Relaxed structures: amorphous SiO2/HfO2 with an oxide layer of 50% Ge and 50% V

Each slab has the added oxide between SiO2 below and HfO2 above. Learned potentials melted, quenched and relaxed it. DFT then relaxed only its middle, for up to 12 steps.

A slab (Ge4Hf24O114Si24V4), relaxed in r2SCAN:
170
Lattice="10.5 0 0 0 10.5 0 0 0 30" pbc="T T F"
O 3.78 10.468 5.347
O 1.109 0.936 5.425
O 9.047 0.356 5.636
O 6.567 9.819 5.605
O 8.426 7.992 5.764
Si 2.573 0.771 6.106
Si 8.095 9.594 6.138
Si 10.237 1.318 6.26
O 10.096 2.97 6.271
O 6.473 6.124 6.262
Si 5.128 10.182 6.271
O 3.135 2.263 6.445
O 8.878 5.301 6.509
Si 7.968 6.648 6.619
O 5.051 3.951 6.79
O 5.435 1.147 6.953
Si 4.541 2.48 7.241
Si 9.962 4.317 7.233
O 4.681 8.892 7.156
Si 5.628 5.337 7.413
O 0.673 5.413 7.512
O 2.347 10.496 7.542
O 10.433 0.871 7.815
O 8.275 9.634 7.75
O 2.32 7.533 7.931
O 4.578 6.407 8.021
O 7.896 7.128 8.189
Si 3.906 7.888 8.169
Si 0.96 6.769 8.406
O 10.276 7.886 8.394
Si 1.273 0.52 8.646
O 6.603 4.826 8.612
O 9.624 3.639 8.68
Si 8.754 8.41 8.702
O 4.354 2.448 8.847
O 1.73 2.01 9.085
O 7.48 2.198 9.607
O 4.076 8.599 9.596
Si 2.953 2.7 9.817
O 2.844 4.285 9.834
O 1.075 9.952 9.803
O 1.147 6.261 9.948
Si 8.817 3.162 9.979
Si 6.757 5.139 10.239
O 8.442 8.883 10.175
Ge 5.977 2.466 10.41
O 8.198 4.506 10.647
O 5.617 4.1 10.825
Si 2.309 5.503 10.793
O 6.569 6.551 10.942
O 9.752 2.331 10.968
O 3.207 1.844 11.131
O 3.502 6.556 11.072
Si 3.81 8.148 11.135
Si 1.138 9.629 11.414
O 2.553 8.961 11.731
Si 8.836 9.105 11.737
O 5.581 1.51 11.759
O 10.404 8.656 11.83
O 5.152 8.465 11.951
O 8.785 0.184 12.113
O 0.892 0.563 12.109
O 1.848 4.806 12.148
Si 9.955 1.32 12.248
Si 6.368 7.452 12.331
Si 4.096 1.801 12.528
O 7.766 8.247 12.566
O 3.827 3.27 13.113
Si 2.667 4.354 13.519
O 3.922 0.649 13.579
O 9.979 2.133 13.604
O 5.959 6.609 13.611
O 3.41 5.626 14.077
O 1.505 3.781 14.455
Ge 0.699 2.31 14.891
Ge 4.695 6.517 14.868
O 1.877 1.027 15.197
O 3.803 7.934 15.296
V 3.842 0.742 15.474
O 5.333 10.293 15.78
O 4.249 2.199 15.88
O 5.436 5.555 16.116
O 0.963 9.178 16.264
O 10.365 2.022 16.357
O 8.993 7.796 16.478
O 1.192 6.697 16.898
O 6.35 7.934 16.903
Hf 2.715 8.195 16.986
O 3.134 10.409 17.012
Hf 1.007 0.604 17.217
O 2.29 4.049 17.193
V 6.086 9.557 17.201
V 10.263 8.252 17.285
O 7.487 10.397 17.425
Si 1.169 5.171 17.615
Ge 5.5 6.299 17.731
O 10.207 4.522 17.862
O 4.046 7.226 17.982
O 10.005 10.031 18.022
O 2.004 1.629 18.75
O 4.804 4.897 18.79
O 2.112 9.113 18.844
O 5.199 9.599 18.759
O 6.863 6.241 18.893
O 7.454 2.146 18.983
Hf 3.193 3.634 18.999
O 10.215 7.744 18.953
O 9.95 1.921 19.077
O 1.904 5.501 19.055
O 4.504 1.98 19.198
Hf 8.5 0.384 19.267
Hf 8.852 3.666 19.27
Hf 3.416 0.179 19.39
O 7.808 8.799 19.505
O 9.255 5.608 19.894
V 8.423 7.196 20.01
Hf 6.035 2.187 20.544
Hf 0.758 1.832 20.636
O 1.889 3.579 20.598
O 7.152 3.957 20.579
Hf 5.747 5.466 20.624
Hf 0.856 8.834 20.578
O 7.042 0.364 20.74
Hf 0.749 5.462 20.681
Hf 6.009 8.989 20.706
O 9.848 0.115 20.943
O 1.946 0.159 20.862
O 9.89 3.546 21.045
O 1.703 7.165 21.042
O 4.792 7.297 21.01
O 4.603 3.778 21.099
O 4.561 10.498 21.081
O 7.251 7.09 21.23
O 9.686 7.574 21.206
O 0.502 1.959 22.753
O 5.755 1.96 22.758
O 0.505 5.455 22.751
O 5.754 5.461 22.759
O 0.504 8.957 22.753
O 5.757 8.957 22.757
O 8.475 1.961 22.946
O 8.477 5.463 22.946
O 8.479 8.96 22.947
O 3.229 1.962 22.955
O 3.227 5.463 22.953
O 3.227 8.964 22.954
Hf 4.343 0.212 23.246
Hf 9.592 0.212 23.234
Hf 4.343 3.714 23.243
Hf 9.591 3.711 23.232
Hf 4.341 7.214 23.245
Hf 9.593 7.211 23.233
Hf 1.756 1.961 24.339
Hf 7.009 1.959 24.34
Hf 1.755 5.459 24.339
Hf 7.01 5.462 24.34
Hf 1.754 8.96 24.34
Hf 7.011 8.958 24.34
O 0.463 0.211 24.708
O 5.717 0.21 24.715
O 0.462 3.712 24.707
O 5.715 3.714 24.715
O 0.461 7.211 24.708
O 5.715 7.216 24.715
O 2.902 0.212 24.77
O 8.158 0.21 24.762
O 2.903 3.712 24.767
O 8.156 3.711 24.759
O 2.901 7.212 24.768
O 8.158 7.21 24.763

A slab (Ge4Hf24O114Si24V4), relaxed in r2SCAN:
170
Lattice="10.5 0 0 0 10.5 0 0 0 30" pbc="T T F"
O 0.8 4.905 5.44
O 2.121 7.28 5.424
O 3.674 9.359 5.729
O 4.831 1.484 5.833
O 0.813 2.128 5.785
O 10.127 7.461 5.795
O 3.021 3.514 5.9
Si 0.868 6.426 6.007
O 6.137 9.443 6.064
Si 1.425 3.586 6.188
O 0.05 10.174 6.198
Si 4.831 10.38 6.307
Si 3.241 7.932 6.395
Si 4.372 2.923 6.589
O 5.405 4.219 6.573
O 4.287 6.705 6.58
Si 9.913 8.779 6.748
O 6.742 6.724 6.816
Si 0.687 0.964 6.935
O 8.355 8.876 6.978
Si 6.857 8.357 7.06
Si 5.452 5.758 7.187
O 1.055 6.288 7.626
O 2.126 0.716 7.678
O 1.073 3.748 7.763
O 2.691 8.242 7.913
O 4.603 10.493 7.9
O 4.023 2.496 8.132
O 10.264 1.556 8.159
O 0.096 8.623 8.21
Si 3.498 0.993 8.53
Si 1.317 7.613 8.516
O 6.269 8.581 8.546
O 5.309 5.519 8.793
Si 0.381 2.865 8.918
O 6.814 0.611 9.607
O 9.73 3.706 9.724
Si 6.809 9.459 9.8
O 1.496 7.18 10.018
O 3.489 0.637 10.104
O 1.463 2.483 10.068
O 5.688 3.198 10.13
O 8.25 8.718 10.087
Si 5.314 4.797 10.249
Si 6.523 1.882 10.625
O 3.797 5.099 10.742
O 7.924 2.447 11.139
O 5.895 9.223 11.129
Si 9.136 3.475 11.236
O 6.294 5.468 11.367
Si 1.328 7.796 11.491
O 1.742 9.352 11.504
Si 8.783 8.456 11.6
Ge 2.872 0.141 11.664
Si 1.322 2.715 11.683
O 10.248 7.81 11.796
O 5.806 1.233 11.927
O 8.723 4.854 11.97
O 10.262 2.676 12.088
O 1.794 4.188 12.108
Si 2.946 5.307 12.087
O 8.73 10.019 12.104
O 2.256 6.769 12.349
O 2.137 1.526 12.41
O 7.847 7.361 12.367
Si 5.615 10.19 12.413
Si 7.469 5.781 12.457
O 4.053 10.028 12.786
O 3.966 4.992 13.298
Ge 8.204 0.155 13.637
O 6.6 9.875 13.667
O 7.108 5.482 14.026
O 8.057 1.687 14.352
O 9.639 9.988 14.469
Si 3.71 4.619 14.839
O 0.572 7.629 14.752
O 5.509 1.752 15.012
O 3.138 3.117 15.068
O 2.465 5.503 15.369
O 5.084 4.89 15.607
Si 6.707 5.035 15.555
V 10.135 8.849 15.599
V 6.84 1.873 15.825
O 2.913 8.331 15.808
O 7.31 3.562 15.918
Ge 1.76 6.967 15.865
O 5.806 8.408 15.861
O 8.681 8.068 16.169
V 2.657 2.092 16.418
O 7.707 0.141 16.466
O 3.539 0.673 16.503
O 1.006 1.74 16.608
Ge 7.267 8.949 16.677
O 7.196 5.936 16.812
V 4.333 8.234 16.776
O 0.494 9.617 16.77
O 0.903 6.734 17.327
O 4.217 6.693 17.37
O 6.132 1.661 17.608
O 3.082 2.681 17.967
O 4.427 9.217 18.164
Hf 0.412 0.757 18.323
O 9.216 1.911 18.445
O 7.026 8.994 18.385
Hf 4.179 0.844 18.56
Hf 7.619 0.589 18.729
O 9.379 4.561 18.669
O 5.819 4.397 18.818
Hf 7.556 5.639 18.797
O 9.441 9.936 18.776
O 2.268 10.498 18.908
O 2.38 5.059 19.025
Hf 0.418 5.92 19.072
Hf 4.333 5.858 19.267
O 9.019 6.968 19.361
O 5.815 0.352 19.628
O 6.157 6.874 19.633
O 0.801 2.212 19.818
Hf 9.377 3.175 20.127
O 0.853 7.55 20.116
O 3.775 7.535 20.126
O 4.067 2.187 20.159
Hf 2.381 3.418 20.224
Hf 5.715 8.833 20.184
O 7.621 2.025 20.316
Hf 9.475 8.674 20.315
Hf 2.322 8.979 20.333
Hf 5.92 3.111 20.371
O 7.631 4.545 20.689
O 0.528 4.589 20.752
O 4.172 4.597 20.842
O 7.645 9.555 20.779
O 0.547 9.945 20.846
O 4.037 9.913 20.861
O 2.345 3.42 22.412
O 5.843 3.422 22.414
O 9.344 3.417 22.416
O 2.345 8.668 22.428
O 5.843 8.67 22.428
O 9.344 8.666 22.427
O 2.345 0.694 22.616
O 5.848 0.695 22.618
O 9.345 0.689 22.62
O 2.344 5.947 22.613
O 5.85 5.946 22.618
O 9.347 5.944 22.614
Hf 0.595 4.832 22.898
Hf 4.096 4.834 22.898
Hf 7.597 4.832 22.901
Hf 0.597 10.08 22.912
Hf 4.095 10.082 22.912
Hf 7.594 10.08 22.914
Hf 2.346 2.171 23.997
Hf 5.846 2.17 23.999
Hf 9.346 2.166 24
Hf 2.346 7.413 24.007
Hf 5.847 7.415 24.009
Hf 9.347 7.412 24.007
O 0.596 1.022 24.43
O 4.096 1.023 24.428
O 7.596 1.021 24.433
O 0.598 3.461 24.369
O 4.092 3.462 24.369
O 7.591 3.459 24.371
O 0.595 6.266 24.429
O 4.096 6.267 24.427
O 7.601 6.266 24.432
O 0.596 8.708 24.383
O 4.094 8.708 24.383
O 7.591 8.706 24.385

A slab (Ge4Hf24O114Si24V4), relaxed in r2SCAN:
170
Lattice="10.5 0 0 0 10.5 0 0 0 30" pbc="T T F"
O 8.537 1.519 5.423
O 7.318 6.586 5.525
O 7.627 9.33 5.459
O 8.149 4.062 5.698
O 9.685 7.836 5.655
O 0.241 3.421 5.766
O 1.026 5.926 5.929
Si 9.214 2.897 6.082
O 5.529 4.662 6.07
Si 8.112 7.9 6.09
Si 7.677 0.293 6.154
O 2.837 4.144 6.317
Si 7.079 5.138 6.26
Si 0.442 7.311 6.508
O 6.146 0.677 6.587
Si 1.261 4.443 6.567
O 1.574 8.473 6.774
Si 4.309 4.074 6.996
O 4.557 2.524 7.308
O 8.451 0.153 7.572
O 9.367 2.627 7.68
O 7.882 7.853 7.71
Si 5.653 1.527 7.907
O 7.405 5.312 7.851
O 10.353 6.924 7.959
O 3.285 7.091 8.072
O 0.984 4.418 8.187
Si 2.449 8.462 8.157
Si 8.473 1.536 8.44
O 4.376 4.827 8.43
O 7.002 2.208 8.51
O 3.362 9.729 8.505
Si 7.291 6.694 8.7
O 5.745 7.101 8.848
Si 4.351 6.326 9.006
O 5.298 0.62 9.151
O 1.435 8.4 9.424
Si 0.059 7.558 9.456
Si 0.785 4.678 9.75
Si 4.043 10.414 9.809
O 8.736 0.776 9.894
O 9.451 8.606 9.997
O 7.826 6.454 10.219
O 10.215 3.611 10.344
O 0.272 6.16 10.254
O 3.142 1.059 10.473
O 2.189 4.404 10.518
O 3.9 6.449 10.522
Si 8.595 9.82 10.674
O 7.103 9.201 10.98
O 4.551 9.476 11.005
O 0.888 1.103 11.562
O 5.97 5.275 11.744
Si 7.513 5.834 11.707
Si 2.45 1.303 11.899
Si 9.855 3.757 11.929
Si 4.598 6.151 11.94
Si 5.785 9.004 11.947
O 8.556 4.671 11.983
Si 2.289 4.268 12.137
O 9.219 10.174 12.128
O 2.815 2.772 12.471
O 5.19 7.567 12.476
Si 10.123 0.931 12.551
O 9.367 2.356 12.556
O 0.72 4.355 12.659
O 3.405 5.331 12.722
O 2.902 0.235 13.031
O 7.727 6.822 13.014
O 6.134 9.798 13.318
O 0.213 0.62 14.009
O 8.156 4.645 14.709
V 7.781 6.265 14.738
V 3.148 10.293 14.72
O 3.257 8.723 14.797
Si 6.11 10.076 14.917
O 4.737 0.431 15.171
O 7.416 0.492 15.324
Ge 0.36 1.555 15.456
O 1.499 2.906 15.488
O 9.377 2.48 15.611
O 6.373 6.287 15.642
O 1.911 0.267 15.915
O 8.806 7.098 15.867
O 6.094 8.812 15.898
Hf 7.904 3.457 16.39
O 0.416 5.312 16.398
O 10.118 0.372 16.648
O 5.957 2.958 16.571
V 1.72 4.187 16.691
O 3.27 5.103 16.729
Ge 8.346 0.361 16.805
O 3.466 1.983 17.047
O 0.76 7.934 17.068
Hf 6.863 7.626 17.277
Ge 10.162 6.62 17.358
O 8.041 9.385 17.612
Hf 1.124 9.745 17.586
V 4.872 2.224 17.709
O 8.427 4.777 17.656
O 8.02 1.743 17.84
O 1.577 3.635 18.182
Ge 4.04 5.394 18.28
O 8.686 7.148 18.332
O 5.623 6.175 18.369
O 5.341 0.846 18.666
O 4.416 3.666 18.855
O 0.226 6.069 19.041
O 10.195 9.848 19.082
O 2.259 10.091 19.084
O 6.391 8.447 19.216
O 9.862 3.182 19.293
O 3.188 6.387 19.409
Hf 8.769 5.103 19.658
Hf 8.525 8.749 19.715
Hf 8.419 1.945 19.864
O 7.497 3.592 20.184
O 7.588 0.036 20.333
Hf 5.614 10.214 20.425
O 7.667 6.605 20.528
O 2.272 1.872 20.613
Hf 5.702 6.735 20.592
Hf 0.747 3.103 20.737
Hf 1.447 6.36 20.667
Hf 1.039 9.939 20.705
Hf 3.862 3.169 20.785
O 2.257 4.478 20.935
O 1.91 8.234 20.948
O 4.83 1.41 21.198
O 10.017 1.402 21.166
O 4.856 4.964 21.186
O 10.161 4.959 21.216
O 4.867 8.472 21.199
O 9.834 8.566 21.196
O 6.064 3.153 22.837
O 6.062 6.657 22.84
O 6.062 10.164 22.836
O 0.817 3.148 22.858
O 0.815 6.653 22.861
O 0.817 10.155 22.859
O 8.79 3.15 23.045
O 3.535 3.155 23.041
O 3.533 6.657 23.037
O 8.79 6.654 23.048
O 3.533 10.156 23.039
O 8.789 10.153 23.043
Hf 4.652 1.406 23.32
Hf 9.907 1.402 23.34
Hf 4.651 4.906 23.321
Hf 9.904 4.902 23.342
Hf 4.65 8.408 23.318
Hf 9.905 8.404 23.342
Hf 2.071 3.152 24.44
Hf 7.312 3.151 24.426
Hf 2.072 6.654 24.44
Hf 7.313 6.654 24.427
Hf 2.072 10.154 24.441
Hf 7.313 10.155 24.424
O 0.776 1.406 24.817
O 6.02 1.411 24.796
O 0.775 4.903 24.817
O 6.019 4.908 24.794
O 0.776 8.405 24.817
O 6.02 8.413 24.79
O 3.221 1.403 24.857
O 8.462 1.401 24.859
O 3.219 4.906 24.855
O 8.459 4.901 24.858
O 3.22 8.404 24.856
O 8.46 8.405 24.86

A slab (Ge4Hf24O114Si24V4), relaxed in r2SCAN:
170
Lattice="10.5 0 0 0 10.5 0 0 0 30" pbc="T T F"
O 0.289 7.352 5.461
O 8.168 8.371 5.46
O 7.539 0.433 5.62
O 5.524 9.154 5.591
O 8.546 5.795 5.669
O 2.95 8.216 5.666
O 7.878 3.098 5.995
Si 9.219 7.242 5.994
Si 7.068 9.426 6.061
O 3.415 0.221 6.322
Si 4.06 9.236 6.321
O 9.895 1.526 6.388
O 10.325 4.081 6.366
Si 1.636 7.568 6.388
Si 8.265 1.59 6.497
O 1.94 2.366 6.515
Si 8.732 4.411 6.488
Si 0.412 2.685 6.931
O 2.099 6.208 7.16
Si 2.875 1.327 7.365
O 9.375 7.399 7.612
O 1.203 8.597 7.577
O 7.112 9.356 7.693
O 4.313 8.902 7.872
O 4.19 2.051 8.011
O 8.316 4.594 8.032
O 7.849 1.303 8.075
O 9.588 9.929 8.325
Si 10.303 8.498 8.375
O 1.874 0.763 8.556
O 0.317 2.795 8.56
O 5.764 4.244 8.561
O 3.12 4.274 8.585
Si 2.657 5.803 8.635
Si 8.041 10.284 8.661
Si 4.426 3.384 8.914
O 3.954 6.67 9.091
Si 7.203 4.667 9.228
Si 4.149 8.245 9.303
Si 0.951 1.667 9.54
O 1.509 5.922 9.778
O 7.433 6.155 9.845
O 0.066 8.1 9.885
O 2.833 8.819 10.055
O 7.659 10.34 10.213
O 5.41 8.528 10.277
O 10.322 0.901 10.415
O 4.518 2.996 10.475
O 7.318 3.806 10.623
O 1.942 2.185 10.714
Si 0.604 6.845 10.745
O 4.735 0.416 11.057
O 9.798 6.012 11.246
Si 8.235 6.543 11.213
O 8.384 8.127 11.26
Si 4.659 1.914 11.648
Si 2.48 8.835 11.644
Si 5.16 9.444 11.601
Si 7.94 9.588 11.63
O 8.742 2.258 11.906
O 1.504 7.559 11.921
Si 9.851 1.141 11.966
O 1.883 10.277 12.009
Si 7.418 3.093 12.069
Si 1.998 1.394 12.152
O 6.055 2.248 12.39
O 3.92 8.773 12.413
O 6.533 9.569 12.441
O 7.405 6.123 12.513
O 9.117 10.295 12.478
O 3.424 1.913 12.724
O 0.581 1.696 12.88
O 7.594 3.728 13.584
Hf 6.514 6.128 14.262
O 5.406 7.755 14.39
O 5.389 4.566 14.612
Ge 6.434 3.169 14.832
O 5.604 1.792 15.389
O 0.629 10.356 15.431
O 9.249 8.549 15.766
V 4.827 8.565 15.842
O 7.457 6.117 15.976
O 4.2 10.156 15.995
O 8.846 1.097 16.119
O 1.966 5.11 16.173
O 2.89 2.38 16.256
O 7.444 3.452 16.295
V 9.828 10.129 16.299
O 3.55 7.534 16.397
O 0.043 3.054 16.632
Ge 1.704 3.497 16.844
O 6.188 8.513 16.766
Hf 4.442 1.442 16.987
Ge 8.891 2.682 17.095
Ge 3.123 5.995 17.143
Hf 8.126 7.607 17.227
O 4.606 5.111 17.268
Hf 6.443 4.743 17.807
O 8.36 9.489 17.851
O 0.375 10.252 18.007
O 8.648 4.334 18.185
O 5.77 2.695 18.426
O 6.672 6.703 18.438
O 5.394 0.1 18.459
O 2.161 3.708 18.524
O 8.562 1.701 18.588
O 2.366 6.546 18.601
O 3.072 1.127 18.772
O 9.31 6.996 18.892
Hf 7.314 10.436 19.15
O 2.363 9.27 19.583
V 0.67 10.053 19.631
V 4.015 10.102 19.556
O 5.985 4.863 19.828
O 4.635 8.508 19.761
Hf 9.355 4.99 19.944
Hf 2.322 2.573 20.074
O 9.361 10.169 20.113
O 0.151 3.409 20.193
Hf 5.895 6.916 20.306
O 7.19 8.732 20.291
Hf 2.229 7.222 20.388
Hf 9.287 1.955 20.482
Hf 5.942 2.989 20.458
Hf 9.059 8.025 20.599
O 0.528 8.558 20.642
O 0.859 1.004 20.686
O 8.07 3.565 20.695
O 4.011 3.183 20.75
O 7.346 1.104 20.865
O 0.531 6.065 20.904
O 4.242 0.427 20.967
O 4.008 6.325 20.975
O 7.877 6.27 20.974
O 2.353 2.122 22.596
O 5.849 2.119 22.595
O 9.352 2.117 22.594
O 2.345 7.37 22.59
O 5.852 7.368 22.592
O 9.354 7.367 22.592
O 2.351 4.844 22.785
O 5.852 4.842 22.786
O 9.352 4.839 22.782
O 2.352 10.096 22.787
O 5.852 10.092 22.784
O 9.352 10.092 22.783
Hf 0.603 0.712 23.077
Hf 4.103 0.713 23.078
Hf 7.603 0.71 23.077
Hf 0.601 5.962 23.074
Hf 4.101 5.96 23.074
Hf 7.603 5.959 23.075
Hf 2.351 3.377 24.179
Hf 5.851 3.375 24.177
Hf 9.352 3.375 24.177
Hf 2.35 8.624 24.175
Hf 5.851 8.625 24.174
Hf 9.352 8.624 24.175
O 0.602 2.084 24.55
O 7.601 2.083 24.546
O 0.601 7.333 24.548
O 4.098 7.335 24.541
O 7.603 7.333 24.544
O 4.103 2.085 24.551
O 0.6 4.526 24.604
O 4.101 4.526 24.604
O 7.603 4.526 24.605
O 0.6 9.775 24.604
O 4.102 9.775 24.604
O 7.601 9.774 24.603

A slab (Ge4Hf24O114Si24V4), relaxed in r2SCAN:
170
Lattice="10.5 0 0 0 10.5 0 0 0 30" pbc="T T F"
O 8.62 4.161 5.416
O 5.714 4.137 5.609
O 0.747 5.16 5.574
O 2.702 7.331 5.702
O 5.277 7.773 5.888
O 3.892 2.138 6.036
O 7.341 6.293 6.025
Si 7.195 4.681 6.086
Si 10.064 4.243 6.236
O 3.81 9.864 6.213
O 3.202 4.806 6.324
Si 2.022 5.938 6.291
Si 4.367 3.67 6.459
Si 3.845 8.242 6.456
O 0.061 2.708 6.585
Si 6.628 7.547 6.742
O 7.486 8.92 6.674
O 9.301 0.423 6.854
Si 3.911 0.792 6.994
Si 8.727 9.537 7.505
O 7.202 4.192 7.624
O 9.757 8.275 7.588
Si 9.943 1.676 7.709
O 9.688 4.899 7.687
O 1.394 6.51 7.673
O 2.667 0.768 8.005
O 5.21 1.019 7.99
O 4.679 3.568 8.048
O 3.847 7.892 8.06
O 6.277 7.185 8.309
Si 0.535 7.675 8.394
Si 8.517 4.153 8.544
O 1.433 8.998 8.638
O 8.979 2.593 8.661
O 0.371 0.977 8.84
Si 1.675 0.043 9.042
Si 5.148 2.332 8.977
O 8.257 10.079 8.956
Si 4.896 7.31 9.166
O 6.592 2.369 9.741
O 4.124 6.028 9.812
O 8.23 4.897 9.914
O 0.121 7.233 9.933
O 4.103 2.309 10.272
O 5.199 8.278 10.421
O 2.391 0.001 10.484
Si 8.471 9.761 10.494
O 7.867 8.267 10.684
O 10.039 9.637 10.911
Si 7.138 1.927 11.223
O 7.793 0.463 11.316
Si 0.111 8.147 11.296
Si 3.87 5.543 11.351
Si 8.588 4.564 11.45
O 4.977 4.383 11.582
O 10.184 4.7 11.562
O 2.37 4.985 11.671
Si 4.581 2.822 11.758
O 8.152 3.05 11.785
O 1.618 8.369 11.848
Si 2.515 9.734 11.902
Si 5.008 8.151 12.037
O 5.841 1.911 12.188
Ge 7.903 7.396 12.201
O 7.744 5.668 12.304
O 4.223 6.765 12.344
O 4.026 9.383 12.387
O 9.644 7.603 12.523
Ge 1.02 4.359 12.595
O 6.425 8.107 12.864
O 1.978 0.251 12.988
O 0.879 2.666 13.007
O 3.557 2.846 13.019
Si 1.427 1.427 13.893
O 0.726 5.184 14.108
O 0.11 0.723 14.604
Ge 3.841 2.943 14.781
O 5.589 3.043 14.839
O 2.541 1.773 15.048
O 8.556 4.142 15.047
Ge 10.178 4.678 15.429
O 7.653 6.924 15.552
O 1.454 8.918 15.7
V 6.947 3.709 15.82
V 0.116 9.988 15.844
O 3.387 4.165 15.977
O 9.232 8.986 16.046
O 0.616 3.441 16.279
O 10.092 6.149 16.389
O 3.406 7.241 16.549
V 8.765 7.295 16.607
O 6.243 5.034 16.738
O 7.251 2.554 16.831
Si 2.553 8.552 16.928
O 3.392 9.898 17.125
O 0.276 0.344 17.24
V 1.981 3.443 17.414
Hf 4.285 5.648 17.356
O 2.918 2.128 17.712
O 2.453 5.092 18.114
O 8.191 6.985 18.221
O 1.652 8.343 18.275
O 5.382 1.502 18.734
O 5.199 6.809 18.711
O 8.479 4.306 18.848
Hf 3.75 0.282 18.867
O 8.612 1.507 18.855
O 1.089 3.324 18.936
O 5.109 4.282 18.881
O 5.394 9.496 18.903
O 8.624 9.443 18.96
Hf 6.873 5.404 19.084
Hf 10.161 0.279 19.221
Hf 6.968 0.315 19.348
O 1.706 0.355 19.528
Hf 1.515 5.325 20.006
O 0.096 6.923 20.147
Hf 5.194 2.874 20.303
Hf 8.694 3.006 20.317
Hf 8.777 7.932 20.307
Hf 5.26 8.083 20.3
Hf 1.685 8.428 20.279
O 2.819 6.8 20.374
O 7.037 6.889 20.522
O 3.629 1.59 20.579
Hf 1.735 2.262 20.603
O 10.29 1.639 20.714
O 6.924 1.742 20.724
O 3.525 9.341 20.667
O 2.986 4.087 20.804
O 6.851 4.236 20.834
O 10.344 9.389 20.821
O 10.466 4.25 20.921
O 6.896 9.409 20.88
O 1.617 2.996 22.491
O 5.115 3.002 22.489
O 8.624 2.996 22.491
O 1.62 8.245 22.499
O 5.119 8.25 22.497
O 8.628 8.245 22.5
O 1.616 0.273 22.694
O 5.117 0.275 22.689
O 8.62 0.272 22.693
O 1.618 5.524 22.692
O 5.12 5.528 22.684
O 8.62 5.525 22.689
Hf 3.369 4.413 22.973
Hf 6.869 4.415 22.972
Hf 10.37 4.411 22.977
Hf 3.366 9.662 22.981
Hf 6.867 9.663 22.981
Hf 10.369 9.66 22.985
Hf 8.618 1.749 24.077
Hf 1.617 1.751 24.079
Hf 5.116 1.751 24.073
Hf 1.62 6.997 24.083
Hf 5.121 6.998 24.079
Hf 8.622 6.995 24.082
O 3.366 3.046 24.448
O 6.866 3.045 24.443
O 3.368 0.605 24.503
O 6.865 0.605 24.501
O 10.366 0.603 24.507
O 10.367 3.045 24.453
O 10.369 5.85 24.505
O 3.373 5.851 24.501
O 6.87 5.852 24.5
O 3.368 8.294 24.455
O 6.871 8.294 24.453
O 10.373 8.292 24.462
